Relaxed structures: Im-3m Ir3Ge7(110) on P-4m2 InGaAs2(112) [zincblende (110)]

2 cells of Ir3Ge7(110) on 2 of InGaAs2(112), with [001] along [11-1]; the film is strained by −4.1% and −4.8% in the plane and +4.0% along its normal. The learned potential PET-MAD placed the film on the substrate, for up to three pairs of terminations. DFT then relaxed up to 6 Å on each side of the interface, with the rest of the substrate held and the rest of the film rigid, and the same atoms of each slab alone.

The interface (44 As, 22 Ga, 56 Ge, 22 In and 24 Ir atoms), relaxed in r2SCAN+rVV10:
168
Lattice="0 8.3214 0 -11.6777 0 0 0 0 50.4" pbc="T T F"
As -7.367 1.678 7.476
As -1.529 1.678 7.476
As -7.596 6.077 7.637
As -1.758 6.077 7.637
In -6.252 3.92 8.216
In -0.413 3.92 8.216
Ga -6.257 8.002 8.281
Ga -0.419 8.002 8.281
In -8.735 1.801 9.751
In -2.896 1.801 9.751
Ga -8.751 5.968 9.827
Ga -2.912 5.968 9.827
As -10.212 7.96 9.817
As -4.373 7.96 9.817
As -10.202 3.971 9.986
As -4.363 3.971 9.986
As -7.308 5.916 11.868
As -1.469 5.916 11.868
As -7.345 1.921 12.01
As -1.506 1.921 12.01
Ga -5.856 3.903 11.981
Ga -0.017 3.903 11.981
In -5.857 8.094 11.986
In -0.018 8.094 11.986
Ga -8.758 1.857 14.041
Ga -2.919 1.857 14.041
As -10.218 3.852 13.957
As -4.379 3.852 13.957
In -8.758 6.018 14.041
In -2.919 6.018 14.041
As -10.218 8.183 14.125
As -4.379 8.183 14.125
As -7.299 1.804 16.037
As -1.46 1.804 16.037
In -5.839 3.969 16.121
In 0 3.969 16.121
Ga -5.839 8.13 16.121
Ga 0 8.13 16.121
As -7.299 6.135 16.205
As -1.46 6.135 16.205
As -10.218 8.077 18.117
As -4.379 8.077 18.117
In -8.758 1.921 18.201
In -2.919 1.921 18.201
Ga -8.758 6.082 18.201
Ga -2.919 6.082 18.201
As -10.218 4.086 18.285
As -4.379 4.086 18.285
As -7.299 6.028 20.197
As -1.46 6.028 20.197
Ga -5.839 4.033 20.281
Ga 0 4.033 20.281
In -5.839 8.194 20.281
In 0 8.194 20.281
As -7.299 2.038 20.365
As -1.46 2.038 20.365
As -10.218 3.98 22.277
As -4.379 3.98 22.277
Ga -8.758 1.985 22.361
Ga -2.919 1.985 22.361
In -8.758 6.145 22.361
In -2.919 6.145 22.361
As -10.218 8.311 22.445
As -4.379 8.311 22.445
As -7.352 1.932 24.358
As -1.424 1.931 24.364
In -0.015 4.133 24.422
Ga -0.02 8.22 24.423
Ga -5.854 8.295 24.416
In -5.805 4.028 24.467
As -7.218 6.237 24.509
As -1.51 6.262 24.539
In -8.936 2.08 26.441
As -10.159 8.107 26.375
As -4.409 8.268 26.393
Ga -8.646 6.129 26.506
Ga -3.036 6.242 26.497
In -2.747 1.95 26.63
As -4.287 4.119 26.609
As -10.268 4.315 26.598
As -7.451 2.203 28.524
Ga -5.808 4.034 28.525
As -7.084 6.376 28.549
As -1.778 6.118 28.557
In -11.526 7.926 28.552
In -5.631 0.271 28.684
As -1.04 2.3 28.708
Ga -11.481 4.495 28.786
Ge -2.597 2.308 30.548
Ge -8.341 3.462 30.48
Ge -2.475 7.614 30.467
Ge -8.449 6.421 30.55
Ir -6.408 4.971 30.719
Ir -0.572 0.816 30.77
Ir -10.269 4.903 30.834
Ir -4.365 0.743 30.883
Ge -5.394 2.886 31.56
Ge -11.241 7.044 31.603
Ge -5.373 7.008 31.615
Ge -11.209 2.844 31.65
Ge -8.293 2.187 32.72
Ge -2.463 6.343 32.721
Ge -8.297 7.766 32.735
Ir -10.387 0.791 32.847
Ge -2.469 3.602 32.752
Ir -4.562 4.953 32.829
Ir -6.237 0.804 32.866
Ir -0.405 4.959 32.876
Ge -1.127 0.828 33.248
Ge -6.972 4.987 33.226
Ge -3.831 0.808 33.336
Ge -9.666 4.966 33.311
Ge -10.248 2.143 34.913
Ge -6.351 2.151 34.922
Ir -8.297 3.61 34.937
Ge -4.424 3.635 34.921
Ge -0.503 3.628 34.941
Ir -8.301 6.342 34.945
Ge -4.413 6.302 34.905
Ge -0.511 6.309 34.927
Ge -10.259 7.793 34.929
Ge -6.347 7.793 34.934
Ir -2.458 7.766 34.94
Ir -2.462 2.181 34.956
Ge -1.028 0.816 36.546
Ge -6.867 4.977 36.546
Ge -3.887 0.813 36.553
Ge -9.726 4.974 36.553
Ir -10.297 0.813 37.09
Ir -6.297 0.818 37.088
Ge -8.298 2.264 37.076
Ge -2.457 3.532 37.076
Ir -4.458 4.974 37.09
Ir -0.458 4.979 37.088
Ge -2.459 6.425 37.076
Ge -8.296 7.692 37.076
Ge -11.219 2.898 38.155
Ge -5.38 2.898 38.155
Ge -11.218 7.059 38.155
Ge -5.38 7.059 38.155
Ir -4.441 0.819 39.101
Ir -0.477 0.817 39.1
Ir -10.28 4.98 39.101
Ir -6.316 4.978 39.1
Ge -2.457 2.241 39.174
Ge -8.297 3.551 39.174
Ge -8.296 6.402 39.174
Ge -2.458 7.712 39.174
Ge -9.818 0.819 39.831
Ge -6.778 0.815 39.83
Ge -3.979 4.979 39.831
Ge -0.939 4.976 39.83
Ir -8.3 2.209 41.205
Ir -2.461 3.589 41.201
Ir -2.461 6.369 41.205
Ir -8.3 7.75 41.201
Ge -4.372 2.099 41.445
Ge -0.548 2.103 41.443
Ge -10.208 3.695 41.446
Ge -6.385 3.693 41.443
Ge -10.21 6.259 41.445
Ge -6.387 6.263 41.443
Ge -4.369 7.856 41.446
Ge -0.546 7.854 41.443
Ge -9.682 0.812 42.972
Ge -6.907 0.815 42.966
Ge -3.844 4.972 42.972
Ge -1.068 4.976 42.966

The strained slab of Im-3m Ir3Ge7(110) alone (56 Ge and 24 Ir atoms), relaxed in r2SCAN+rVV10:
80
Lattice="0 8.3214 0 -11.6777 0 0 0 0 25.6" pbc="T T F"
Ge -2.439 2.194 6.511
Ge -8.278 3.608 6.51
Ge -8.278 6.354 6.511
Ge -2.439 7.769 6.51
Ir -4.352 0.82 6.946
Ir -0.526 0.821 6.946
Ir -10.191 4.981 6.946
Ir -6.365 4.981 6.946
Ge -11.197 2.901 7.659
Ge -5.358 2.901 7.659
Ge -11.197 7.061 7.659
Ge -5.358 7.061 7.659
Ge -8.278 2.211 8.756
Ge -2.439 3.59 8.757
Ge -2.439 6.372 8.756
Ge -8.278 7.751 8.757
Ir -10.325 0.82 8.947
Ir -6.231 0.82 8.947
Ir -4.486 4.981 8.947
Ir -0.392 4.981 8.947
Ge -3.847 0.821 9.355
Ge -1.031 0.82 9.354
Ge -9.686 4.981 9.355
Ge -6.87 4.981 9.354
Ge -10.225 2.163 11.004
Ge -6.33 2.165 11.003
Ir -2.439 2.175 11.006
Ir -8.278 3.626 11.005
Ge -4.386 3.637 11.004
Ge -0.491 3.637 11.004
Ir -8.277 6.336 11.006
Ge -4.386 6.324 11.004
Ge -0.491 6.325 11.003
Ge -10.225 7.797 11.004
Ge -6.33 7.798 11.004
Ir -2.439 7.787 11.005
Ge -3.867 0.818 12.623
Ge -1.008 0.821 12.617
Ge -9.706 4.979 12.623
Ge -6.846 4.981 12.617
Ge -8.278 2.269 13.146
Ge -2.437 3.536 13.146
Ge -2.439 6.43 13.146
Ge -8.275 7.697 13.146
Ir -10.277 0.818 13.161
Ir -6.277 0.823 13.158
Ir -4.438 4.978 13.161
Ir -0.438 4.984 13.158
Ge -11.199 2.903 14.225
Ge -5.359 2.902 14.226
Ge -11.198 7.063 14.226
Ge -5.36 7.063 14.225
Ir -4.421 0.824 15.171
Ir -0.457 0.822 15.171
Ge -2.437 2.246 15.245
Ge -8.277 3.556 15.244
Ir -10.26 4.985 15.171
Ir -6.296 4.982 15.171
Ge -8.276 6.406 15.245
Ge -2.438 7.717 15.244
Ge -9.797 0.823 15.901
Ge -6.758 0.82 15.901
Ge -3.959 4.984 15.901
Ge -0.919 4.98 15.901
Ir -8.28 2.213 17.275
Ir -2.441 3.594 17.272
Ir -2.441 6.374 17.275
Ir -8.28 7.754 17.272
Ge -4.351 2.103 17.515
Ge -0.528 2.107 17.513
Ge -10.188 3.7 17.516
Ge -6.365 3.697 17.513
Ge -10.19 6.264 17.515
Ge -6.367 6.268 17.513
Ge -4.349 7.86 17.516
Ge -0.526 7.858 17.513
Ge -9.662 0.816 19.043
Ge -6.886 0.82 19.036
Ge -3.823 4.977 19.043
Ge -1.048 4.98 19.036

The interface (44 As, 22 Ga, 56 Ge, 22 In and 24 Ir atoms), relaxed in r2SCAN+rVV10:
168
Lattice="0 8.3214 0 -11.6777 0 0 0 0 50.4" pbc="T T F"
As -7.367 1.678 7.668
As -1.529 1.678 7.668
As -7.596 6.077 7.829
As -1.758 6.077 7.829
In -6.252 3.92 8.408
In -0.413 3.92 8.408
Ga -6.257 8.002 8.473
Ga -0.419 8.002 8.473
In -8.735 1.801 9.943
In -2.896 1.801 9.943
Ga -8.751 5.968 10.02
Ga -2.912 5.968 10.02
As -10.212 7.96 10.009
As -4.373 7.96 10.009
As -10.202 3.971 10.178
As -4.363 3.971 10.178
As -7.308 5.916 12.06
As -1.469 5.916 12.06
As -7.345 1.921 12.202
As -1.506 1.921 12.202
Ga -5.856 3.903 12.174
Ga -0.017 3.903 12.174
In -5.857 8.094 12.179
In -0.018 8.094 12.179
As -10.218 3.852 14.149
As -4.379 3.852 14.149
Ga -8.758 1.857 14.233
Ga -2.919 1.857 14.233
In -8.758 6.018 14.233
In -2.919 6.018 14.233
As -10.218 8.183 14.317
As -4.379 8.183 14.317
As -7.299 1.804 16.229
As -1.46 1.804 16.229
In -5.839 3.969 16.313
In 0 3.969 16.313
Ga -5.839 8.13 16.313
Ga 0 8.13 16.313
As -7.299 6.135 16.397
As -1.46 6.135 16.397
As -10.218 8.077 18.309
As -4.379 8.077 18.309
In -8.758 1.921 18.393
In -2.919 1.921 18.393
Ga -8.758 6.082 18.393
Ga -2.919 6.082 18.393
As -10.218 4.086 18.477
As -4.379 4.086 18.477
As -7.299 6.028 20.389
As -1.46 6.028 20.389
Ga -5.839 4.033 20.473
Ga 0 4.033 20.473
In -5.839 8.194 20.473
In 0 8.194 20.473
As -7.299 2.038 20.557
As -1.46 2.038 20.557
As -10.218 3.98 22.47
As -4.379 3.98 22.47
Ga -8.758 1.985 22.553
Ga -2.919 1.985 22.553
In -8.758 6.145 22.553
In -2.919 6.145 22.553
As -10.218 8.311 22.637
As -4.379 8.311 22.637
As -1.447 1.897 24.523
As -7.344 1.915 24.563
Ga -0.008 8.224 24.622
Ga -5.869 8.251 24.633
In -5.799 4.008 24.654
In -0.018 4.087 24.654
As -7.24 6.185 24.664
As -1.481 6.262 24.729
Ga -8.807 6.151 26.545
As -10.159 8.151 26.576
In -2.897 1.931 26.684
In -8.832 2.087 26.718
Ga -2.944 6.243 26.724
As -4.493 8.178 26.693
As -4.231 4.146 26.752
As -10.348 4.232 26.905
As -7.13 6.053 28.407
As -0.96 1.827 28.521
In -6.02 0.18 28.842
Ga -5.559 4.1 28.793
As -1.713 6.248 28.832
As -7.379 2.362 28.856
Ga -0.28 4.291 28.911
In -11.18 7.808 28.962
Ge -2.485 0.883 30.159
Ge -8.322 5.095 30.244
Ge -4.661 5.404 30.915
Ge -10.404 1.383 31.006
Ir -0.95 2.694 31.092
Ir -8.408 2.864 31.147
Ge -10.602 4.244 31.133
Ir -6.806 6.893 31.121
Ir -2.638 6.951 31.115
Ge -4.749 8.298 31.262
Ge -3.415 2.921 31.424
Ge -9.262 7.18 31.435
Ge -6.029 2.762 31.641
Ge -0.249 6.921 31.663
Ge -0.808 1.427 33.217
Ge -8.624 1.469 33.217
Ge -0.867 4.073 33.201
Ge -6.635 5.599 33.227
Ge -2.781 5.601 33.212
Ge -6.718 8.26 33.246
Ir -4.713 1.384 33.343
Ge -8.582 4.131 33.294
Ir -4.714 4.124 33.338
Ir -10.575 5.548 33.326
Ir -10.557 8.279 33.342
Ge -2.735 8.257 33.283
Ge -6.147 2.737 34.904
Ge -3.27 2.76 34.87
Ge -9.114 6.913 34.867
Ge -0.318 6.897 34.911
Ge -4.699 0.022 35.423
Ge -10.55 1.321 35.422
Ir -8.538 2.749 35.428
Ir -0.879 2.76 35.403
Ge -10.544 4.186 35.416
Ge -4.715 5.481 35.423
Ir -6.717 6.925 35.414
Ir -2.703 6.903 35.43
Ge -7.62 0.673 36.48
Ge -1.779 0.674 36.48
Ge -7.618 4.834 36.48
Ge -1.781 4.834 36.48
Ge -10.55 0.021 37.515
Ge -4.695 1.325 37.515
Ir -6.693 2.753 37.492
Ir -2.712 2.755 37.489
Ge -4.711 4.182 37.515
Ge -10.534 5.486 37.515
Ir -8.55 6.916 37.489
Ir -0.854 6.914 37.492
Ge -9.056 2.745 38.083
Ge -0.348 2.76 38.078
Ge -6.187 6.92 38.078
Ge -3.217 6.905 38.083
Ir -10.548 1.402 39.528
Ir -10.531 4.108 39.528
Ir -4.71 5.563 39.528
Ir -4.692 8.269 39.528
Ge -6.634 1.369 39.68
Ge -2.749 1.414 39.728
Ge -6.654 4.093 39.719
Ge -2.772 4.131 39.675
Ge -0.795 5.529 39.68
Ge -8.588 5.575 39.728
Ge -8.611 8.292 39.675
Ge -0.815 8.253 39.719
Ge -0.13 2.548 41.469
Ge -9.266 2.956 41.466
Ge -5.969 6.709 41.469
Ge -3.428 7.117 41.466
Ir -6.783 2.631 41.735
Ir -2.618 2.883 41.74
Ir -0.944 6.791 41.735
Ir -8.457 7.044 41.74
Ge -10.68 0.044 41.91
Ge -4.557 1.294 41.922
Ge -4.841 4.205 41.91
Ge -10.396 5.455 41.922
Ge -7.617 0.675 42.766
Ge -1.778 4.836 42.766

The strained slab of Im-3m Ir3Ge7(110) alone (56 Ge and 24 Ir atoms), relaxed in r2SCAN+rVV10:
80
Lattice="0 8.3214 0 -11.6777 0 0 0 0 25.6" pbc="T T F"
Ge -1.823 0.647 6.433
Ge -7.662 4.808 6.434
Ge -10.447 1.311 7.375
Ge -10.706 4.141 7.374
Ge -4.608 5.472 7.375
Ge -4.867 8.302 7.374
Ir -0.994 2.582 7.486
Ir -8.481 2.869 7.487
Ir -6.833 6.743 7.486
Ir -2.642 7.03 7.487
Ge -5.998 2.543 7.709
Ge -3.478 2.909 7.706
Ge -0.16 6.705 7.71
Ge -9.317 7.071 7.705
Ge -8.621 1.404 9.521
Ge -0.855 4.046 9.52
Ge -2.782 5.565 9.521
Ge -6.693 8.207 9.52
Ge -0.835 1.356 9.575
Ge -8.641 4.095 9.575
Ge -6.674 5.516 9.575
Ge -2.802 8.256 9.575
Ir -4.753 1.383 9.671
Ir -4.722 4.069 9.671
Ir -10.592 5.543 9.671
Ir -10.561 8.229 9.671
Ge -6.212 2.726 11.173
Ge -3.265 2.725 11.174
Ge -9.104 6.885 11.174
Ge -0.373 6.887 11.174
Ge -4.739 0.009 11.727
Ge -10.575 1.282 11.727
Ge -10.578 4.169 11.727
Ge -4.736 5.443 11.726
Ir -8.582 2.721 11.751
Ir -0.893 2.731 11.75
Ir -6.732 6.891 11.75
Ir -2.744 6.882 11.751
Ge -7.657 0.645 12.801
Ge -1.816 0.646 12.801
Ge -7.654 4.806 12.801
Ge -1.818 4.806 12.801
Ge -4.732 1.297 13.835
Ir -6.729 2.725 13.813
Ir -2.748 2.727 13.81
Ge -4.747 4.154 13.836
Ge -10.571 5.458 13.835
Ir -8.587 6.888 13.81
Ir -0.891 6.886 13.813
Ge -10.586 8.314 13.836
Ge -9.093 2.717 14.404
Ge -0.385 2.732 14.399
Ge -6.224 6.892 14.399
Ge -3.254 6.877 14.404
Ir -10.585 1.374 15.849
Ir -10.568 4.08 15.849
Ir -4.746 5.535 15.849
Ir -4.729 8.241 15.849
Ge -6.67 1.341 16
Ge -2.786 1.386 16.049
Ge -6.691 4.065 16.04
Ge -2.809 4.104 15.996
Ge -8.625 5.547 16.049
Ge -0.832 5.501 16
Ge -0.852 8.225 16.04
Ge -8.648 8.264 15.996
Ge -0.167 2.52 17.79
Ge -9.303 2.928 17.787
Ge -6.005 6.681 17.79
Ge -3.464 7.089 17.787
Ir -6.82 2.603 18.056
Ir -2.655 2.855 18.061
Ir -0.981 6.763 18.056
Ir -8.494 7.016 18.061
Ge -10.716 0.016 18.231
Ge -4.593 1.266 18.243
Ge -4.878 4.177 18.231
Ge -10.432 5.427 18.243
Ge -7.654 0.647 19.087
Ge -1.815 4.808 19.087

The interface (44 As, 22 Ga, 56 Ge, 22 In and 24 Ir atoms), relaxed in r2SCAN+rVV10:
168
Lattice="0 8.3214 0 -11.6777 0 0 0 0 50.4" pbc="T T F"
As -7.367 1.678 7.457
As -1.529 1.678 7.457
As -7.596 6.077 7.618
As -1.758 6.077 7.618
In -6.252 3.92 8.197
In -0.413 3.92 8.197
Ga -6.257 8.002 8.262
Ga -0.419 8.002 8.262
In -8.735 1.801 9.732
In -2.896 1.801 9.732
Ga -8.751 5.968 9.808
Ga -2.912 5.968 9.808
As -10.212 7.96 9.798
As -4.373 7.96 9.798
As -10.202 3.971 9.967
As -4.363 3.971 9.967
As -7.308 5.916 11.849
As -1.469 5.916 11.849
As -7.345 1.921 11.991
As -1.506 1.921 11.991
Ga -5.856 3.903 11.962
Ga -0.017 3.903 11.962
In -5.857 8.094 11.967
In -0.018 8.094 11.967
As -10.218 3.852 13.938
As -4.379 3.852 13.938
Ga -8.758 1.857 14.022
Ga -2.919 1.857 14.022
In -8.758 6.018 14.022
In -2.919 6.018 14.022
As -10.218 8.183 14.106
As -4.379 8.183 14.106
As -7.299 1.804 16.018
As -1.46 1.804 16.018
In -5.839 3.969 16.102
In 0 3.969 16.102
Ga -5.839 8.13 16.102
Ga 0 8.13 16.102
As -7.299 6.135 16.186
As -1.46 6.135 16.186
As -10.218 8.077 18.098
As -4.379 8.077 18.098
In -8.758 1.921 18.182
In -2.919 1.921 18.182
Ga -8.758 6.082 18.182
Ga -2.919 6.082 18.182
As -10.218 4.086 18.266
As -4.379 4.086 18.266
As -7.299 6.028 20.178
As -1.46 6.028 20.178
As -7.299 2.038 20.346
As -1.46 2.038 20.346
Ga -5.839 4.033 20.262
Ga 0 4.033 20.262
In -5.839 8.194 20.262
In 0 8.194 20.262
Ga -8.758 1.985 22.342
Ga -2.919 1.985 22.342
As -10.218 3.98 22.258
As -4.379 3.98 22.258
In -8.758 6.145 22.342
In -2.919 6.145 22.342
As -10.218 8.311 22.426
As -4.379 8.311 22.426
As -7.26 1.919 24.338
As -1.517 1.91 24.35
In -0.021 4.04 24.398
In -5.855 4.11 24.404
Ga -0.018 8.279 24.392
As -1.424 6.245 24.504
As -7.28 6.298 24.495
Ga -5.785 8.262 24.474
As -10.075 4.143 26.432
Ga -8.866 6.254 26.38
As -10.232 8.283 26.36
In -3.012 2.047 26.503
Ga -2.872 6.213 26.504
In -8.566 1.978 26.598
As -4.389 4.252 26.553
As -4.383 8.142 26.562
Ga -11.471 4.318 28.396
As -7.475 6.119 28.381
As -1.352 2.403 28.492
Ga -5.852 4.256 28.55
As -1.346 6.249 28.474
In -11.608 0.146 28.566
As -6.996 1.962 28.734
In -5.635 7.975 28.959
Ge -4.608 5.646 30.319
Ge -10.076 4.242 30.581
Ge -2.07 2.962 30.793
Ge -2.116 5.951 30.814
Ge -8.055 6.133 30.791
Ge -10.543 0.443 30.9
Ge -8.037 1.091 30.897
Ge -4.473 3.315 31.76
Ge -4.587 0.951 31.943
Ge -7.948 3.28 31.925
Ge -10.543 6.506 31.935
Ir -0.451 4.43 32.007
Ir -6.52 7.829 32.056
Ge -2.322 8.091 32.099
Ir -6.255 5.086 32.187
Ir -0.619 1.581 32.271
Ge -10.435 2.874 33
Ge -4.741 6.644 33.432
Ge -2.035 2.892 33.721
Ge -7.908 6.657 33.713
Ge -6.514 1.138 34.008
Ge -0.471 0.057 34.157
Ir -4.448 2.621 34.241
Ge -0.643 5.449 34.193
Ir -8.436 2.674 34.348
Ge -6.428 4.047 34.405
Ir -10.273 6.79 34.361
Ir -2.517 6.96 34.377
Ge -9.4 0.604 35.241
Ge -3.5 4.789 35.248
Ge -3.522 0.63 35.307
Ge -9.419 4.704 35.309
Ge -6.41 8.282 36.315
Ge -0.564 1.27 36.384
Ir -2.595 2.705 36.36
Ge -0.533 4.088 36.371
Ge -6.389 5.444 36.443
Ir -8.411 6.824 36.377
Ir -4.386 6.849 36.396
Ir -10.199 2.657 36.478
Ge -7.816 2.671 36.919
Ge -4.964 2.667 36.918
Ge -10.802 6.828 36.918
Ge -1.977 6.832 36.919
Ir -6.392 1.32 38.49
Ge -10.287 4.021 38.548
Ir -6.392 4.019 38.494
Ge -2.492 4.019 38.548
Ir -0.553 5.481 38.49
Ge -8.331 8.179 38.548
Ge -4.448 8.182 38.548
Ir -0.553 8.18 38.494
Ge -10.283 1.313 38.553
Ge -2.494 1.316 38.553
Ge -8.333 5.476 38.553
Ge -4.444 5.473 38.553
Ge -7.768 2.663 40.169
Ge -5.015 2.665 40.166
Ge -10.854 6.826 40.166
Ge -1.929 6.824 40.169
Ir -10.186 2.673 40.587
Ir -2.598 2.672 40.588
Ir -8.437 6.832 40.588
Ir -4.347 6.834 40.587
Ge -0.552 1.291 40.817
Ge -0.552 4.052 40.83
Ge -6.39 5.452 40.817
Ge -6.391 8.213 40.83
Ge -9.311 0.587 41.881
Ge -3.476 0.591 41.887
Ge -3.472 4.748 41.881
Ge -9.315 4.752 41.887
Ir -8.307 2.67 42.563
Ir -4.487 2.67 42.562
Ir -10.326 6.831 42.562
Ir -2.469 6.83 42.563
Ge -6.4 1.269 42.996
Ge -6.396 4.067 42.977
Ge -0.561 5.429 42.996
Ge -0.557 8.228 42.977

The strained slab of Im-3m Ir3Ge7(110) alone (56 Ge and 24 Ir atoms), relaxed in r2SCAN+rVV10:
80
Lattice="0 8.3214 0 -11.6777 0 0 0 0 25.6" pbc="T T F"
Ge -10.563 3.268 6.799
Ge -2.023 3.267 6.799
Ge -7.863 6.306 6.79
Ge -4.723 6.309 6.795
Ge -8.14 3.474 7.87
Ge -4.447 3.474 7.87
Ge -10.284 6.104 7.869
Ge -2.302 6.103 7.871
Ge -10.352 0.16 8.069
Ge -2.235 0.159 8.069
Ge -8.076 1.097 8.067
Ge -4.511 1.097 8.067
Ir -0.455 1.753 8.336
Ir -0.454 4.526 8.343
Ir -6.293 5.053 8.34
Ir -6.294 7.826 8.329
Ge -10.551 3.002 9.684
Ge -2.038 3.002 9.682
Ge -7.882 6.574 9.667
Ge -4.711 6.577 9.677
Ge -0.455 0.171 10.283
Ge -6.295 1.087 10.277
Ir -8.249 2.631 10.38
Ir -4.339 2.63 10.38
Ir -2.412 6.95 10.381
Ir -10.176 6.951 10.381
Ge -6.294 4.03 10.528
Ge -0.455 5.554 10.528
Ge -9.21 4.791 11.344
Ge -3.376 4.791 11.344
Ge -9.213 0.63 11.404
Ge -3.375 0.63 11.403
Ir -10.104 2.725 12.448
Ir -2.486 2.724 12.448
Ir -4.265 6.857 12.449
Ge -0.455 1.31 12.48
Ge -0.456 4.113 12.517
Ge -6.295 5.47 12.519
Ir -8.325 6.858 12.451
Ge -6.295 8.271 12.476
Ge -7.721 2.714 13.001
Ge -4.869 2.71 13
Ge -10.708 6.87 13
Ge -1.883 6.875 13.001
Ge -10.189 1.355 14.635
Ir -6.298 1.363 14.572
Ge -2.4 1.358 14.635
Ge -10.192 4.064 14.63
Ir -6.297 4.062 14.576
Ge -2.397 4.061 14.63
Ge -8.238 5.519 14.635
Ge -4.35 5.516 14.635
Ir -0.459 5.523 14.572
Ge -8.236 8.222 14.63
Ge -4.354 8.224 14.63
Ir -0.458 8.223 14.576
Ge -4.92 2.708 16.248
Ge -10.759 6.868 16.248
Ge -7.673 2.706 16.25
Ge -1.834 6.867 16.25
Ir -10.091 2.716 16.669
Ir -2.503 2.714 16.67
Ir -8.342 6.875 16.67
Ir -4.252 6.876 16.669
Ge -0.457 1.333 16.899
Ge -0.457 4.094 16.912
Ge -6.296 5.494 16.899
Ge -6.296 8.255 16.912
Ge -9.216 0.629 17.963
Ge -3.381 0.633 17.969
Ge -9.22 4.794 17.969
Ge -3.377 4.79 17.963
Ir -8.213 2.712 18.645
Ir -4.392 2.713 18.644
Ir -10.231 6.873 18.644
Ir -2.374 6.873 18.645
Ge -6.305 1.311 19.078
Ge -6.301 4.11 19.058
Ge -0.466 5.472 19.078
Ge -0.463 8.271 19.058
